Relaxed structures from a DFT study of these cases:
- an O vacancy with added F near the interface of amorphous HfO2 on amorphous SiO2
- an O vacancy near the interface of amorphous HfO2 on amorphous SiO2

They can include metastable forms and reference structures, such as a clean host or a free molecule. Learned potentials proposed many of the starting structures, and made any amorphous part.

A periodic cell (Hf40O149Si35, charge +2), relaxed in r2SCAN:
224
Lattice="11 0 0 0 11 0 0 0 24.3671" pbc="T T T"
O 6.994 3.646 0.135
Hf 8 7.364 0.083
Si 7.957 2.316 0.181
Hf 3.216 10.699 0.286
O 0.717 8.601 0.509
O 1.127 3.253 0.575
O 7.004 1.188 0.947
Hf 4.297 7.565 0.907
O 9.277 2.761 1.061
Hf 10.57 4.636 1.104
O 8.69 5.728 1.264
O 6.209 8.031 1.265
Hf 10.733 10.216 1.275
O 1.497 0.211 1.355
O 8.982 8.642 1.462
Hf 7.249 10.041 1.537
O 3.922 0.812 1.903
O 3.359 9.232 1.937
O 9.055 0.121 2.033
Hf 2.195 2.097 2.057
O 0.51 5.959 2.324
O 4.155 3.278 2.415
O 3.358 6.667 2.457
Hf 5.632 1.885 2.663
Hf 7.779 4.91 2.886
O 0.214 1.686 3.023
O 7.355 2.921 2.956
O 0.168 9.085 3.012
O 5.803 10.758 2.982
Hf 9.238 1.888 3.103
O 9.734 4.15 3.182
Hf 1.634 7.646 3.248
O 1.716 3.657 3.357
O 5.85 5.405 3.413
O 7.581 9.214 3.401
Hf 3.836 4.95 3.54
Hf 9.327 8.271 3.547
Hf 3.698 10.443 3.559
O 2.572 1.054 3.987
O 8.188 6.578 4.005
Hf 0.272 5.052 4.305
O 8.22 0.604 4.456
O 2.781 8.743 4.517
O 2.14 6.008 4.59
O 10.899 7.138 4.589
O 5.386 1.669 4.653
Hf 1.079 2.079 4.941
Hf 6.683 10.163 4.927
O 9.91 2.403 5.244
O 3.811 3.85 5.27
O 4.664 10.208 5.323
O 7.376 4.36 5.355
Hf 6.562 6.245 5.37
O 6.157 8.226 5.435
O 0.249 0.236 5.538
O 4.488 6.279 5.519
O 9.182 8.957 5.505
O 1.18 3.917 5.795
O 9.991 5.272 5.924
Hf 4.189 8.297 6.13
Hf 9.232 0.46 6.174
Hf 4.392 2.19 6.277
Hf 8.831 3.718 6.455
Hf 2.709 5.2 6.487
Hf 9.937 7.304 6.476
O 2.315 1.546 6.663
O 7.356 10.68 6.823
O 7.959 6.661 6.938
O 0.389 8.59 7.139
Hf 1.207 10.611 7.155
O 8.341 1.914 7.254
O 2.78 9.402 7.321
O 5.857 2.876 7.59
O 0.96 5.904 7.609
O 3.284 6.862 7.625
O 4.725 0.674 7.726
O 3.366 3.756 7.828
O 10.36 0.001 7.947
O 5.063 8.693 7.966
O 5.733 5.718 8.238
Hf 6.737 1.006 8.307
O 0.368 3.086 8.263
O 8.944 4.346 8.434
Hf 1.625 7.722 8.501
Hf 2.115 2.375 8.766
O 2.164 0.348 8.902
Hf 7.724 6.068 8.896
Hf 4.011 10.187 8.92
O 9.752 6.811 8.958
Hf 10.914 4.792 9.106
Hf 5.135 3.938 9.227
Hf 4.783 7.207 9.4
O 6.091 10.467 9.567
O 8.474 1.089 9.703
O 3.111 8.421 9.735
O 6.86 7.621 9.754
O 0.406 9.134 9.778
Hf 10.171 10.871 9.894
O 3.69 2.661 10.054
O 6.94 4.573 10.144
O 1.014 6.461 10.104
O 6.101 2.212 10.162
O 3.884 5.559 10.345
Hf 8.129 2.949 10.53
O 1.483 3.974 10.512
O 0.255 1.244 10.73
Hf 10.379 7.678 10.745
O 9.059 9.327 10.738
O 9.924 3.886 10.843
Hf 7.035 9.359 10.935
O 5.091 8.388 11.234
O 3.952 10.695 11.221
O 8.81 6.584 11.521
Hf 4.423 1.614 11.575
Hf 2.191 5.637 11.672
Hf 0.36 2.855 11.871
O 7.176 10.926 12.139
Si 4.179 9.347 12.157
O 2.612 2.078 12.398
O 8.167 2.366 12.381
O 0.627 7.091 12.397
O 7.193 8.148 12.848
O 2.84 8.766 12.817
O 5.666 1.884 13.041
Si 8.319 6.943 13.005
Si 7.175 1.258 13.059
O 1.014 4.453 13.154
O 3.385 6.059 13.196
O 5.16 9.715 13.423
O 0.394 1.925 13.643
Si 1.94 1.529 13.81
O 9.536 7.702 13.767
O 7.723 5.76 13.907
Si 0.117 7.413 13.933
O 2.119 10.951 13.869
Si 6.2 8.658 14.104
Si 2.231 9.405 14.203
O 9.679 4.196 14.472
Si 4.317 6.095 14.509
O 5.415 7.319 14.492
O 0.789 8.762 14.463
O 7.655 0.911 14.55
O 5.021 4.635 14.648
Si 0.258 4.596 14.652
O 0.408 6.191 14.921
O 2.773 2.214 14.979
Si 8.335 4.854 15.128
O 7.195 9.371 15.152
O 3.178 9.18 15.469
O 7.211 3.833 15.698
Si 7.836 10.8 15.693
O 3.543 6.331 15.922
O 0.754 3.863 15.988
Si 5.599 3.867 15.969
O 5.011 2.374 16.223
O 9.385 10.807 16.182
O 8.795 5.818 16.344
Si 3.464 1.936 16.415
O 3.206 0.416 16.848
O 0.424 1.353 16.87
Si 3.441 9.835 16.928
O 7.028 0.185 17.025
Si 0.999 2.849 17.239
O 5.061 4.686 17.277
O 4.975 9.674 17.3
Si 10.114 0.56 17.436
Si 4.293 6.121 17.354
O 2.604 2.819 17.468
O 5.508 7.154 17.595
Si 8.956 5.741 17.955
O 2.555 9.043 18.009
Si 6.244 10.253 18.067
O 9.223 1.692 18.204
O 8.849 4.216 18.437
O 10.31 6.483 18.417
O 3.211 6.45 18.512
O 0.272 3.296 18.615
O 7.082 8.958 18.563
O 10.432 10.469 18.588
O 7.774 6.464 18.721
Si 6.545 7.449 18.793
Si 9.718 3.009 19.02
Si 2.66 7.868 19.125
O 5.915 0.139 19.368
O 1.215 7.636 19.725
Si 10.689 7.187 19.824
Si 9.86 10.127 20.072
O 5.907 7.172 20.25
O 9.825 8.516 20.188
O 3.628 8.389 20.332
O 8.382 10.723 20.35
Si 6.936 0.404 20.59
O 9.527 2.862 20.632
O 7.084 1.995 20.771
O 10.475 6.114 21.034
Si 4.677 7.528 21.224
O 10.853 10.822 21.16
Si 8.222 2.787 21.596
O 3.88 6.222 21.75
O 6.249 10.814 21.921
O 7.684 4.253 22.011
O 1 7.489 22.542
O 5.328 8.39 22.455
Si 0.358 0.277 22.613
O 0.915 1.818 22.607
Si 10.641 6.542 22.591
O 2.527 4.057 22.798
O 5.125 4.154 22.751
Si 3.807 5.084 22.916
O 8.44 1.993 23.022
O 1.669 10.246 22.977
O 9.383 7.401 23.092
Si 6.063 9.712 23.05
Si 6.616 4.578 23.194
Si 1.882 2.759 23.525
Si 1.545 8.625 23.51
O 6.706 6.114 23.611
O 10.8 5.322 23.654
O 7.456 9.366 23.827
O 10.353 10.955 23.811
O 3.121 8.58 23.895
O 2.979 1.754 24.192
O 3.861 5.874 24.324
O 5.177 10.299 24.29

A periodic cell (Hf40O149Si35, charge +2), relaxed in HSE06:
224
Lattice="11 0 0 0 11 0 0 0 24.3671" pbc="T T T"
O 6.942 3.694 0.039
Si 7.92 2.398 0.123
Hf 7.985 7.377 0.065
Hf 3.233 10.779 0.187
O 0.675 8.717 0.41
O 1.109 3.28 0.529
O 6.987 1.281 0.92
Hf 4.292 7.632 0.85
O 9.248 2.839 0.989
Hf 10.564 4.678 1.08
O 1.552 0.268 1.234
O 6.206 8.052 1.181
Hf 10.752 10.341 1.209
O 8.998 8.743 1.334
O 8.687 5.876 1.426
Hf 7.239 10.103 1.437
O 3.946 0.9 1.815
O 9.025 0.174 1.925
O 3.329 9.267 1.877
Hf 2.194 2.12 1.99
O 0.661 5.897 2.236
O 4.213 3.41 2.466
O 3.458 6.735 2.467
Hf 5.654 1.978 2.598
O 0.192 1.604 2.898
O 7.363 3.063 2.928
O 0.212 9.144 2.886
O 5.794 10.791 2.877
Hf 9.237 1.944 2.999
O 9.811 4.175 3.147
Hf 7.882 5.027 3.135
Hf 1.674 7.695 3.183
Hf 9.351 8.323 3.337
O 7.55 9.182 3.266
O 1.653 3.552 3.382
Hf 3.703 10.477 3.461
Hf 4.009 5.095 3.621
O 5.973 5.558 3.61
O 2.542 1.036 3.839
Hf 0.421 5.027 4.234
O 8.172 0.658 4.297
O 8.366 6.711 4.264
O 10.959 7.149 4.326
O 2.723 8.802 4.504
O 5.414 1.675 4.562
O 2.214 5.999 4.599
Hf 6.661 10.162 4.767
Hf 1.13 2.05 4.873
O 9.997 2.397 5.118
O 9.342 9.139 5.24
O 4.667 10.205 5.199
O 3.948 3.917 5.317
O 7.592 4.476 5.393
O 6.165 8.245 5.444
O 0.29 0.24 5.535
O 4.477 6.359 5.553
Hf 6.553 6.288 5.662
O 1.278 3.869 5.836
O 10.192 5.32 5.867
Hf 9.24 0.428 5.971
Hf 9.875 7.336 6.104
Hf 4.165 8.396 6.14
Hf 4.543 2.197 6.238
Hf 9.046 3.715 6.446
O 2.518 1.571 6.469
Hf 2.783 5.178 6.546
O 7.341 10.708 6.624
O 8.132 6.871 6.982
Hf 0.856 10.155 7.05
O 8.507 1.883 7.148
O 0.454 8.141 7.071
O 2.741 9.56 7.434
O 6.053 2.801 7.535
O 4.876 0.596 7.567
O 3.338 6.943 7.599
O 9.884 10.433 7.699
O 3.519 3.674 7.888
O 5.996 5.778 7.899
O 5.113 8.785 7.92
O 1.26 5.659 7.969
Hf 6.867 0.931 8.123
Hf 2.059 2.143 8.335
O 9.147 4.464 8.304
O 0.373 3.068 8.468
O 1.019 0.422 8.566
Hf 1.717 7.607 8.663
Hf 7.931 6.117 8.859
Hf 4.112 10.303 8.955
Hf 5.294 4.102 9.052
Hf 0.007 4.778 9.315
O 9.874 6.69 9.281
Hf 4.909 7.282 9.341
O 3.337 1.302 9.617
O 6.156 10.525 9.578
O 8.37 1.201 9.654
O 6.958 7.623 9.73
O 3.248 8.453 9.732
O 0.449 9.088 9.663
Hf 10.24 10.88 9.666
O 7.123 4.585 9.956
O 4.263 5.51 10.03
O 5.67 2.55 10.366
O 1.134 6.578 10.384
Hf 8.027 2.91 10.676
O 9.13 9.393 10.672
O 1.446 4.097 10.848
O 9.832 3.76 10.948
Hf 10.425 7.766 10.87
Hf 7.103 9.36 10.947
O 10.96 1.116 10.994
O 5.184 8.336 11.26
O 4.01 10.592 11.284
Hf 4.21 1.591 11.478
O 8.922 6.684 11.734
Hf 0.324 2.747 11.962
Hf 1.889 5.67 12.099
Si 4.222 9.258 12.186
O 7.246 10.838 12.212
O 2.48 2.12 12.417
O 7.827 2.385 12.514
O 0.497 7.118 12.67
O 2.844 8.697 12.834
O 7.212 8.141 12.929
O 5.401 1.509 13.014
Si 6.973 1.141 13.124
Si 8.34 6.973 13.184
O 3.42 5.986 13.273
O 0.848 4.469 13.395
O 5.145 9.619 13.487
O 0.378 1.896 13.774
O 2.164 10.93 13.843
Si 1.922 1.505 13.871
O 7.732 5.723 13.986
O 9.449 7.738 14.098
Si 0.023 7.47 14.216
Si 6.2 8.609 14.169
Si 2.256 9.388 14.209
O 7.446 0.878 14.635
Si 4.354 6.042 14.589
O 5.456 7.243 14.553
O 0.804 8.809 14.589
O 5.017 4.572 14.744
O 9.623 4.181 14.785
Si 0.176 4.621 14.908
O 2.785 2.18 15.02
O 0.349 6.223 15.166
O 7.163 9.327 15.238
Si 8.257 4.892 15.29
O 3.219 9.14 15.457
Si 7.771 10.775 15.745
O 7.17 3.854 15.874
O 3.564 6.308 15.983
Si 5.562 3.821 16.085
O 9.342 10.864 16.145
O 0.796 3.874 16.166
O 5.02 2.31 16.283
Si 3.477 1.872 16.45
O 8.632 5.955 16.449
O 3.234 0.347 16.84
O 0.426 1.325 16.904
Si 3.446 9.772 16.924
O 7.023 0.098 17.125
Si 1.034 2.782 17.345
Si 10.075 0.571 17.418
O 4.952 4.597 17.379
Si 4.282 6.075 17.426
O 4.958 9.558 17.356
O 2.634 2.714 17.543
O 5.567 7.021 17.651
Si 8.947 5.796 18.027
O 2.502 9.015 17.972
Si 6.214 10.157 18.13
O 9.216 1.719 18.19
O 8.983 4.242 18.379
O 10.29 6.59 18.415
O 3.202 6.465 18.557
O 7.054 8.877 18.648
O 10.343 10.453 18.553
O 0.33 3.191 18.738
O 7.79 6.395 18.932
Si 6.543 7.364 18.884
Si 9.743 3.003 19.031
Si 2.638 7.889 19.127
O 5.848 0.069 19.4
O 1.207 7.67 19.748
Si 10.677 7.245 19.841
Si 9.816 10.167 20.06
O 9.826 8.567 20.234
O 5.84 7.114 20.305
O 3.622 8.456 20.297
O 8.333 10.737 20.35
Si 6.887 0.415 20.581
O 9.475 2.88 20.622
O 7.031 2.008 20.709
O 10.46 6.149 21.022
O 10.822 10.919 21.09
Si 4.615 7.573 21.224
Si 8.152 2.81 21.547
O 3.761 6.313 21.748
O 7.607 4.277 21.919
O 6.208 10.875 21.934
O 5.288 8.439 22.434
Si 0.363 0.357 22.533
O 0.928 1.891 22.522
O 0.979 7.531 22.516
Si 10.617 6.594 22.574
O 5.066 4.246 22.679
O 2.476 4.141 22.77
Si 3.749 5.161 22.892
O 1.666 10.313 22.869
O 8.38 2.032 22.972
Si 6.054 9.736 23.024
Si 6.568 4.627 23.113
O 9.355 7.441 23.06
Si 1.523 8.707 23.436
Si 1.866 2.82 23.47
O 6.713 6.149 23.545
O 10.746 5.376 23.639
O 10.374 0.069 23.745
O 3.096 8.665 23.84
O 7.455 9.384 23.76
O 2.99 1.828 24.103
O 3.833 5.938 24.3
O 5.207 10.313 24.296

A periodic cell (Hf40O149Si35, charge +1, net moment 1 μB), relaxed in HSE06:
224
Lattice="11 0 0 0 11 0 0 0 24.3671" pbc="T T T"
O 7.021 3.689 0.078
Hf 8.03 7.363 0.135
Si 7.988 2.385 0.187
Hf 3.297 10.756 0.248
O 0.779 8.706 0.501
O 1.181 3.279 0.569
O 7.033 1.267 0.947
Hf 4.329 7.597 0.906
O 9.299 2.823 1.081
Hf 10.6 4.646 1.145
O 6.239 8.025 1.215
O 1.601 0.252 1.292
Hf 10.801 10.328 1.291
O 9.04 8.729 1.386
O 8.72 5.858 1.51
Hf 7.271 10.092 1.476
O 3.975 0.884 1.888
O 3.421 9.273 1.897
O 9.05 0.149 1.968
Hf 2.217 2.1 2.065
O 0.667 5.879 2.296
O 4.205 3.382 2.518
O 3.456 6.7 2.49
Hf 5.664 1.952 2.688
O 5.837 10.782 2.929
O 0.203 1.521 2.96
O 7.384 3.019 2.99
O 0.214 9.11 2.961
Hf 9.256 1.895 3.082
O 9.83 4.14 3.227
Hf 7.908 4.975 3.217
Hf 1.66 7.64 3.239
O 7.55 9.127 3.287
O 1.614 3.516 3.418
Hf 9.351 8.279 3.395
Hf 3.729 10.46 3.515
Hf 4.006 5.066 3.671
O 5.983 5.502 3.659
O 2.555 1.013 3.933
O 8.181 0.594 4.344
Hf 0.409 4.998 4.319
O 8.356 6.672 4.343
O 10.93 7.109 4.401
O 2.759 8.765 4.506
O 5.348 1.668 4.622
O 2.208 5.992 4.621
Hf 6.69 10.088 4.828
Hf 1.121 1.997 4.969
O 9.995 2.329 5.175
O 4.699 10.158 5.231
O 3.915 3.89 5.348
O 9.279 9.096 5.291
O 7.649 4.43 5.448
O 6.162 8.177 5.481
O 4.48 6.308 5.595
O 0.289 0.178 5.656
Hf 6.551 6.223 5.696
O 1.285 3.875 5.829
Hf 9.214 0.364 6.047
O 10.194 5.299 6.012
Hf 9.828 7.301 6.191
Hf 4.149 8.362 6.164
Hf 4.45 2.167 6.319
O 2.436 1.621 6.62
Hf 9.092 3.63 6.559
Hf 2.773 5.154 6.584
O 7.311 10.657 6.683
O 8.067 6.792 7.066
O 0.458 8.074 7.098
O 8.401 1.836 7.152
Hf 0.832 10.117 7.206
O 2.757 9.618 7.418
O 4.875 0.54 7.556
O 5.946 2.834 7.576
O 3.262 6.952 7.579
O 9.826 10.349 7.747
O 3.447 3.681 7.94
O 1.259 5.557 8.017
O 5.088 8.728 7.955
O 0.058 3.055 8.054
O 5.863 5.743 8.062
Hf 6.792 0.931 8.191
Hf 1.868 2.249 8.497
O 8.858 4.285 8.464
O 0.914 0.47 8.678
Hf 1.658 7.477 8.737
Hf 7.828 6.056 8.955
Hf 4.049 10.301 8.97
Hf 5.189 3.986 9.152
Hf 10.855 4.651 9.227
O 9.828 6.522 9.268
Hf 4.875 7.294 9.358
O 3.338 1.272 9.53
O 8.406 1.138 9.641
O 0.42 8.986 9.586
O 6.106 10.471 9.598
O 3.186 8.416 9.726
Hf 10.116 10.829 9.716
O 6.907 7.591 9.801
O 5.883 2.286 10.144
O 3.973 5.551 10.109
O 6.928 4.611 10.153
O 1.454 3.605 10.317
O 1.132 6.332 10.487
Hf 8.011 2.915 10.59
O 9.068 9.303 10.646
O 9.863 3.724 10.89
Hf 10.409 7.716 10.893
Hf 7.056 9.347 10.992
O 10.856 0.975 11.097
O 5.125 8.342 11.289
O 3.914 10.595 11.276
Hf 4.217 1.64 11.383
Hf 2.505 5.16 11.501
Hf 0.305 2.66 11.901
O 8.954 6.677 11.864
Si 4.187 9.299 12.219
O 7.308 10.886 12.162
O 2.443 2.026 12.348
O 7.869 2.422 12.441
O 0.369 7.856 12.572
O 5.436 1.59 12.901
O 1.013 4.424 12.991
O 3.495 5.893 13.035
O 7.253 8.217 12.976
O 2.92 8.697 13.009
Si 6.999 1.188 13.053
Si 8.388 7.061 13.304
O 5.205 9.737 13.428
Si 1.911 1.49 13.837
O 0.38 1.942 13.762
O 2.064 10.914 13.9
O 7.713 5.856 14.127
Si 0.054 7.648 14.129
Si 6.172 8.676 14.161
O 9.669 4.204 14.296
O 9.448 7.808 14.279
Si 2.297 9.404 14.349
Si 4.339 6.045 14.403
O 5.372 7.314 14.423
Si 0.253 4.63 14.468
O 7.431 0.915 14.579
O 5.08 4.617 14.626
O 0.451 6.209 14.71
O 2.835 2.194 14.924
O 0.925 8.764 14.89
Si 8.403 4.795 15.149
O 7.067 9.389 15.298
O 3.35 9.342 15.561
O 7.237 3.829 15.752
O 0.732 3.921 15.831
O 3.494 6.303 15.774
Si 7.683 10.857 15.752
Si 5.622 3.918 15.992
O 9.235 10.932 16.23
O 4.971 2.463 16.305
Si 3.42 2.023 16.42
O 9.096 5.532 16.4
O 0.323 1.47 16.841
O 3.107 0.54 16.938
Si 3.361 9.965 17.049
O 6.87 0.276 17.07
Si 0.914 2.975 17.129
O 5.085 4.827 17.237
Si 4.228 6.214 17.226
Si 10.028 0.682 17.44
O 2.514 2.953 17.388
O 5.357 7.343 17.467
O 4.796 9.834 17.683
Si 8.952 5.748 17.985
O 2.381 9.109 17.998
O 9.17 1.825 18.23
Si 6.18 10.381 18.199
O 7.657 6.582 18.303
O 3.12 6.512 18.364
O 0.18 3.483 18.484
O 10.235 6.557 18.506
Si 6.457 7.538 18.634
O 7.018 9.054 18.587
O 10.393 10.596 18.585
O 8.736 4.347 18.741
Si 9.703 3.115 19.063
Si 2.611 7.901 19.062
O 5.969 0.284 19.498
O 1.228 7.61 19.768
Si 10.685 7.244 19.886
O 5.898 7.134 20.099
Si 9.904 10.219 20.087
O 3.647 8.397 20.219
O 9.883 8.614 20.216
O 8.432 10.789 20.415
Si 7.021 0.516 20.681
O 9.664 2.881 20.678
O 7.197 2.101 20.818
O 10.463 6.183 21.097
Si 4.714 7.562 21.11
O 10.929 10.905 21.144
Si 8.354 2.863 21.636
O 3.926 6.284 21.71
O 7.806 4.329 22.015
O 6.341 10.952 22.02
O 5.392 8.488 22.276
Si 0.446 0.339 22.6
O 1.011 1.873 22.588
O 1.035 7.513 22.588
O 5.195 4.229 22.667
Si 10.659 6.597 22.651
O 2.595 4.114 22.794
Si 3.873 5.146 22.875
O 1.745 10.29 22.938
Si 6.121 9.732 23.014
O 8.542 2.062 23.053
Si 6.681 4.627 23.148
O 9.418 7.464 23.147
Si 1.96 2.812 23.523
Si 1.599 8.682 23.507
O 6.773 6.154 23.575
O 10.775 5.364 23.704
O 10.451 0.031 23.803
O 7.49 9.348 23.797
O 3.18 8.623 23.866
O 3.066 1.808 24.162
O 3.93 5.925 24.283
O 5.25 10.285 24.284

A periodic cell (Hf40O149Si35, charge +1, net moment 1 μB), relaxed in HSE06:
224
Lattice="11 0 0 0 11 0 0 0 24.3671" pbc="T T T"
O 6.986 3.662 0.071
Hf 7.973 7.373 0.088
Si 7.963 2.359 0.161
Hf 3.214 10.735 0.289
O 0.718 8.639 0.468
O 1.114 3.289 0.577
O 7.021 1.229 0.929
Hf 4.274 7.579 0.933
O 9.272 2.813 1.048
Hf 10.548 4.682 1.122
O 6.187 8.038 1.222
Hf 10.74 10.24 1.234
O 1.49 0.248 1.338
O 8.661 5.796 1.357
O 8.982 8.697 1.408
Hf 7.264 10.096 1.506
O 3.909 0.852 1.902
O 3.357 9.261 1.929
O 9.079 0.163 1.99
Hf 2.192 2.136 2.07
O 0.553 5.948 2.321
O 4.17 3.318 2.441
O 3.362 6.693 2.501
Hf 5.633 1.919 2.671
O 7.357 2.969 2.94
O 5.796 10.789 2.931
O 0.232 1.747 3.029
Hf 7.79 4.951 3.03
O 0.17 9.099 2.964
Hf 9.249 1.932 3.083
O 9.759 4.183 3.188
Hf 1.629 7.665 3.291
O 7.558 9.216 3.336
O 1.771 3.695 3.383
O 5.854 5.447 3.501
Hf 9.315 8.288 3.466
Hf 3.669 10.472 3.547
Hf 3.829 4.966 3.602
O 2.545 1.072 3.968
O 8.204 6.648 4.118
Hf 0.326 5.055 4.317
O 8.195 0.635 4.367
O 10.871 7.14 4.503
O 2.713 8.811 4.549
O 5.365 1.682 4.632
O 2.144 6.039 4.648
Hf 6.658 10.182 4.861
Hf 1.096 2.079 4.976
O 9.927 2.438 5.208
O 3.872 3.898 5.341
O 7.495 4.433 5.329
O 4.655 10.21 5.259
O 6.144 8.258 5.45
O 9.205 9.008 5.386
Hf 6.526 6.287 5.455
O 0.222 0.284 5.581
O 4.476 6.348 5.58
O 1.232 3.921 5.807
O 10.082 5.321 5.974
Hf 9.169 0.485 6.113
Hf 4.174 8.39 6.205
Hf 4.439 2.185 6.322
Hf 9.836 7.332 6.356
Hf 8.909 3.741 6.485
Hf 2.759 5.207 6.574
O 2.399 1.611 6.664
O 7.306 10.739 6.712
O 7.955 6.7 6.985
O 0.454 8.293 7.086
Hf 0.9 10.314 7.135
O 8.351 1.94 7.205
O 2.745 9.589 7.457
O 4.858 0.573 7.571
O 5.88 2.891 7.597
O 3.31 6.949 7.623
O 1.147 5.733 7.803
O 9.91 10.474 7.754
O 3.4 3.749 7.965
O 5.079 8.749 7.99
O 0.173 3.096 8.162
Hf 6.757 1.024 8.261
O 5.758 5.753 8.268
O 8.899 4.364 8.433
Hf 1.942 2.299 8.57
Hf 1.671 7.636 8.62
O 1.001 0.491 8.725
Hf 7.755 6.068 8.951
Hf 4.075 10.319 9.01
Hf 10.89 4.755 9.149
O 9.79 6.721 9.056
Hf 5.141 3.999 9.263
Hf 4.826 7.283 9.424
O 3.403 1.315 9.581
O 6.128 10.499 9.583
O 8.458 1.133 9.654
O 0.433 9.042 9.691
Hf 10.194 10.861 9.746
O 6.895 7.644 9.768
O 3.165 8.479 9.758
O 5.989 2.245 10.112
O 6.953 4.585 10.181
O 1.037 6.412 10.205
O 3.866 5.627 10.312
O 1.496 3.829 10.437
Hf 8.089 2.923 10.59
O 9.117 9.322 10.684
Hf 10.41 7.674 10.794
O 9.905 3.822 10.868
Hf 7.095 9.373 10.941
O 10.915 1.087 11.078
O 5.156 8.383 11.288
O 4.016 10.658 11.301
Hf 4.287 1.706 11.426
O 8.848 6.576 11.563
Hf 2.248 5.55 11.672
Hf 0.36 2.777 11.887
Si 4.249 9.348 12.222
O 7.298 10.865 12.186
O 2.5 2.075 12.368
O 7.98 2.392 12.437
O 0.674 7.113 12.436
O 5.525 1.658 12.936
O 7.255 8.141 12.877
O 2.906 8.772 12.888
Si 8.369 6.938 13.044
Si 7.071 1.193 13.065
O 1.012 4.459 13.122
O 3.438 6.026 13.185
O 5.229 9.689 13.491
Si 1.925 1.531 13.832
O 0.411 2.037 13.767
O 9.583 7.688 13.809
O 7.763 5.755 13.937
O 2.003 10.945 13.87
Si 0.165 7.389 13.967
Si 6.263 8.628 14.132
Si 2.241 9.42 14.229
O 9.692 4.175 14.51
Si 4.363 6.079 14.497
O 5.476 7.283 14.5
O 0.845 8.711 14.547
O 7.518 0.902 14.587
Si 0.281 4.553 14.629
O 5.052 4.616 14.666
O 0.431 6.144 14.928
O 2.862 2.146 14.961
Si 8.366 4.857 15.157
O 7.248 9.332 15.198
O 3.207 9.267 15.492
O 7.237 3.856 15.749
Si 7.824 10.797 15.702
O 3.581 6.34 15.902
O 0.801 3.852 15.975
Si 5.628 3.873 15.996
O 9.385 10.877 16.148
O 5.053 2.38 16.256
Si 3.509 1.938 16.425
O 8.819 5.836 16.363
O 3.255 0.447 16.939
O 0.457 1.359 16.879
Si 3.45 9.863 16.965
O 7.052 0.135 17.067
Si 1.034 2.856 17.229
O 5.063 4.689 17.29
Si 4.309 6.129 17.339
Si 10.124 0.59 17.413
O 2.636 2.84 17.448
O 4.97 9.651 17.369
O 5.536 7.14 17.6
Si 8.98 5.764 17.968
O 2.532 9.061 18.011
Si 6.249 10.23 18.11
O 9.255 1.725 18.195
O 8.897 4.241 18.446
O 10.321 6.522 18.43
O 3.218 6.47 18.48
O 0.312 3.307 18.607
O 7.065 8.94 18.64
O 10.422 10.484 18.557
O 7.791 6.462 18.744
Si 6.546 7.422 18.819
Si 9.761 3.029 19.016
Si 2.668 7.876 19.108
O 5.932 0.151 19.386
O 1.242 7.619 19.737
Si 10.707 7.212 19.839
Si 9.888 10.162 20.055
O 9.874 8.558 20.194
O 5.889 7.109 20.257
O 3.65 8.399 20.297
O 8.41 10.743 20.347
Si 6.967 0.424 20.589
O 9.561 2.882 20.625
O 7.122 2.012 20.751
O 10.463 6.151 21.049
O 10.893 10.877 21.118
Si 4.673 7.539 21.214
Si 8.25 2.81 21.579
O 3.847 6.267 21.77
O 6.284 10.854 21.925
O 7.685 4.27 21.961
O 5.332 8.436 22.406
O 0.988 7.524 22.531
Si 0.389 0.309 22.582
O 0.941 1.849 22.596
Si 10.622 6.59 22.604
O 5.12 4.196 22.704
O 2.527 4.09 22.812
Si 3.804 5.116 22.921
O 1.694 10.273 22.947
O 8.469 2.034 23.009
Si 6.056 9.743 23.034
Si 6.618 4.596 23.142
O 9.363 7.443 23.096
Si 1.879 2.795 23.538
Si 1.557 8.656 23.486
O 6.727 6.126 23.558
O 10.768 5.376 23.671
O 7.435 9.383 23.82
O 10.376 10.976 23.763
O 3.124 8.599 23.893
O 2.975 1.795 24.204
O 5.161 10.349 24.249
O 3.877 5.889 24.333
